Relaxed crystal structures

Hg3HfS2Cl6 (P21/c), relaxed in r2SCAN+rVV10:
{"group": "P2_1/c", "cell": {"a": 6.52, "b": 7.34, "c": 12.931, "beta": 92.33}, "sites": [["Hg", "2a", 0, 0, 0], ["Hg", "4e", 0.0075, 0.1966, 0.2635], ["Hf", "2d", 0.5, 0, 0.5], ["S", "4e", 0.1639, 0.5433, 0.6689], ["Cl", "4e", 0.1758, 0.6425, 0.9402], ["Cl", "4e", 0.3552, 0.0557, 0.669], ["Cl", "4e", 0.3706, 0.2076, 0.9341]]}

Hg3ZrSe2Br6 (P21/c), relaxed in r2SCAN+rVV10:
{"group": "P2_1/c", "cell": {"a": 6.949, "b": 7.567, "c": 13.576, "beta": 92.65}, "sites": [["Hg", "2a", 0, 0, 0], ["Hg", "4e", 0.0067, 0.1931, 0.2645], ["Zr", "2d", 0.5, 0, 0.5], ["Se", "4e", 0.1702, 0.5451, 0.6687], ["Br", "4e", 0.1724, 0.6456, 0.9378], ["Br", "4e", 0.3557, 0.0547, 0.6729], ["Br", "4e", 0.3688, 0.1953, 0.9342]]}

Hg3HfSe2Cl6 (P21/c), relaxed in r2SCAN+rVV10:
{"group": "P2_1/c", "cell": {"a": 6.525, "b": 7.512, "c": 13.135, "beta": 92.38}, "sites": [["Hg", "2a", 0, 0, 0], ["Hg", "4e", 0.0027, 0.1978, 0.2644], ["Hf", "2d", 0.5, 0, 0.5], ["Se", "4e", 0.1891, 0.539, 0.67], ["Cl", "4e", 0.1804, 0.6462, 0.9417], ["Cl", "4e", 0.3515, 0.0572, 0.6653], ["Cl", "4e", 0.3646, 0.2175, 0.9319]]}

Hg3ZrS2Cl6 (P21/c), relaxed in r2SCAN+rVV10:
{"group": "P2_1/c", "cell": {"a": 6.546, "b": 7.337, "c": 12.95, "beta": 92.29}, "sites": [["Hg", "2a", 0, 0, 0], ["Hg", "4e", 0.0081, 0.1971, 0.2631], ["Zr", "2d", 0.5, 0, 0.5], ["S", "4e", 0.1633, 0.5435, 0.6688], ["Cl", "4e", 0.1738, 0.6432, 0.9397], ["Cl", "4e", 0.3544, 0.0548, 0.6702], ["Cl", "4e", 0.3697, 0.2049, 0.9342]]}

Hg3ZrSe2Cl6 (P21/c), relaxed in r2SCAN+rVV10:
{"group": "P2_1/c", "cell": {"a": 6.549, "b": 7.509, "c": 13.154, "beta": 92.37}, "sites": [["Hg", "2a", 0, 0, 0], ["Hg", "4e", 0.0039, 0.1984, 0.264], ["Zr", "2d", 0.5, 0, 0.5], ["Se", "4e", 0.1885, 0.5394, 0.6699], ["Cl", "4e", 0.1784, 0.6468, 0.9411], ["Cl", "4e", 0.3508, 0.0564, 0.6666], ["Cl", "4e", 0.3637, 0.2148, 0.9319]]}

Hg3HfTe2Cl6 (P21/c), relaxed in r2SCAN+rVV10:
{"group": "P2_1/c", "cell": {"a": 6.507, "b": 7.91, "c": 13.489, "beta": 91.29}, "sites": [["Hg", "2a", 0, 0, 0], ["Hg", "4e", 0.9885, 0.2022, 0.2651], ["Hf", "2d", 0.5, 0, 0.5], ["Te", "4e", 0.2184, 0.5263, 0.6706], ["Cl", "4e", 0.1945, 0.6562, 0.944], ["Cl", "4e", 0.3368, 0.0562, 0.6591], ["Cl", "4e", 0.3502, 0.241, 0.9282]]}

Hg3ZrTe2Cl6 (P21/c), relaxed in r2SCAN+rVV10:
{"group": "P2_1/c", "cell": {"a": 6.532, "b": 7.909, "c": 13.503, "beta": 91.31}, "sites": [["Hg", "2a", 0, 0, 0], ["Hg", "4e", 0.99, 0.2029, 0.2647], ["Zr", "2d", 0.5, 0, 0.5], ["Te", "4e", 0.2178, 0.5268, 0.6705], ["Cl", "4e", 0.1928, 0.6572, 0.9435], ["Cl", "4e", 0.3362, 0.0554, 0.6605], ["Cl", "4e", 0.3492, 0.2385, 0.928]]}
